Relaxed structures from a DFT study of atomic Si on the Ir(100) surface; 1.7 Si atoms/nm²

They can include metastable forms, forms that only their symmetry keeps from distorting, and reference structures, such as a clean host or a free molecule. Many lattices were held, and may come from another functional. Learned potentials proposed many of the starting structures, and made any amorphous part.

A slab (48 Ir and 1 Si atoms), relaxed in rev-vdW-DF2 with the first 16 atoms held:
49
Lattice="7.7231 0 0 0 7.7231 0 0 0 23.2" pbc="T T F"
Ir 1.931 0 5.5
Ir 5.792 0 5.5
Ir 0 1.931 5.5
Ir 3.862 1.931 5.5
Ir 1.931 3.862 5.5
Ir 5.792 3.862 5.5
Ir 0 5.792 5.5
Ir 3.862 5.792 5.5
Ir 0 0 7.431
Ir 3.862 0 7.431
Ir 1.931 1.931 7.431
Ir 5.792 1.931 7.431
Ir 0 3.862 7.431
Ir 3.862 3.862 7.431
Ir 1.931 5.792 7.431
Ir 5.792 5.792 7.431
Ir 1.931 0 9.354
Ir 5.792 0 9.353
Ir 3.864 1.933 9.35
Ir 7.721 1.933 9.35
Ir 1.931 3.862 9.353
Ir 5.792 3.862 9.35
Ir 3.864 5.79 9.35
Ir 7.721 5.79 9.35
Ir 0.005 0 11.293
Ir 3.856 0 11.293
Ir 1.931 1.925 11.293
Ir 5.792 1.928 11.29
Ir 0.003 3.861 11.291
Ir 3.859 3.861 11.29
Ir 1.931 5.798 11.293
Ir 5.792 5.795 11.29
Ir 1.931 0 13.24
Ir 5.792 0 13.206
Ir 0.002 1.929 13.237
Ir 3.859 1.929 13.237
Ir 1.931 3.861 13.206
Ir 5.792 3.861 13.228
Ir 0.002 5.794 13.237
Ir 3.859 5.794 13.237
Ir 3.905 0 15.11
Ir 7.679 0 15.11
Ir 5.792 1.943 15.058
Ir 1.931 1.974 15.11
Ir 3.873 3.862 15.058
Ir 7.711 3.861 15.058
Ir 1.931 5.749 15.11
Ir 5.792 5.78 15.058
Si 1.931 0 16.488

A slab (48 Ir and 1 Si atoms), relaxed in rev-vdW-DF2 with the first 16 atoms held:
49
Lattice="7.7231 0 0 0 7.7231 0 0 0 23.2" pbc="T T F"
Ir 1.931 0 5.5
Ir 5.792 0 5.5
Ir 0 1.931 5.5
Ir 3.862 1.931 5.5
Ir 1.931 3.862 5.5
Ir 5.792 3.862 5.5
Ir 0 5.792 5.5
Ir 3.862 5.792 5.5
Ir 0 0 7.431
Ir 3.862 0 7.431
Ir 1.931 1.931 7.431
Ir 5.792 1.931 7.431
Ir 0 3.862 7.431
Ir 3.862 3.862 7.431
Ir 1.931 5.792 7.431
Ir 5.792 5.792 7.431
Ir 5.792 0.013 9.329
Ir 1.931 3.864 9.33
Ir 0.007 1.929 9.359
Ir 3.855 1.929 9.359
Ir 5.792 3.863 9.358
Ir 0.001 5.794 9.352
Ir 3.861 5.794 9.352
Ir 1.931 7.722 9.356
Ir 3.868 0.005 11.291
Ir 7.717 0.005 11.292
Ir 1.931 1.93 11.283
Ir 5.793 1.927 11.332
Ir 3.864 3.845 11.312
Ir 7.72 3.844 11.312
Ir 1.931 5.777 11.28
Ir 5.793 5.797 11.273
Si 5.792 3.963 12.928
Ir 1.931 0.041 13.227
Ir 1.931 3.83 13.164
Ir 0.047 5.791 13.209
Ir 3.816 5.79 13.209
Ir 5.792 7.655 13.202
Ir 3.913 1.91 13.301
Ir 7.672 1.911 13.301
Ir 5.793 5.579 14.999
Ir 1.931 1.843 15.105
Ir 5.793 2.937 15.097
Ir 1.931 6 15.141
Ir 3.913 7.659 15.088
Ir 7.673 7.658 15.088
Ir 0.381 3.931 15.237
Ir 3.483 3.931 15.235
Ir 5.794 0.851 16.333

A slab (48 Ir and 1 Si atoms), relaxed in rev-vdW-DF2 with the first 16 atoms held:
49
Lattice="7.7231 0 0 0 7.7231 0 0 0 23.2" pbc="T T F"
Ir 1.931 0 5.5
Ir 5.792 0 5.5
Ir 0 1.931 5.5
Ir 3.862 1.931 5.5
Ir 1.931 3.862 5.5
Ir 5.792 3.862 5.5
Ir 0 5.792 5.5
Ir 3.862 5.792 5.5
Ir 0 0 7.431
Ir 3.862 0 7.431
Ir 1.931 1.931 7.431
Ir 5.792 1.931 7.431
Ir 0 3.862 7.431
Ir 3.862 3.862 7.431
Ir 1.931 5.792 7.431
Ir 5.792 5.792 7.431
Ir 1.932 3.866 9.348
Ir 0.003 5.792 9.35
Ir 3.856 5.792 9.35
Ir 1.932 7.718 9.348
Ir 0.005 1.931 9.357
Ir 3.851 1.931 9.36
Ir 5.792 3.871 9.36
Ir 5.792 7.714 9.36
Ir 3.867 0.017 11.291
Ir 7.721 0.012 11.282
Ir 1.933 1.931 11.291
Ir 5.796 1.931 11.313
Ir 3.867 3.845 11.291
Ir 7.721 3.849 11.282
Ir 1.927 5.792 11.286
Ir 5.793 5.792 11.282
Ir 5.802 0 13.235
Ir 0.013 1.931 13.207
Ir 1.929 3.872 13.218
Ir 5.802 3.862 13.235
Ir 3.855 5.792 13.185
Ir 7.713 5.793 13.228
Ir 1.93 7.712 13.218
Ir 3.89 1.931 13.257
Ir 1.873 5.793 15.049
Ir 5.788 5.792 15.049
Ir 7.72 0.024 15.074
Ir 1.948 1.931 15.082
Ir 7.72 3.838 15.074
Ir 3.836 3.936 15.082
Ir 3.836 7.648 15.082
Si 4.799 1.931 15.809
Ir 6.995 1.931 16.442
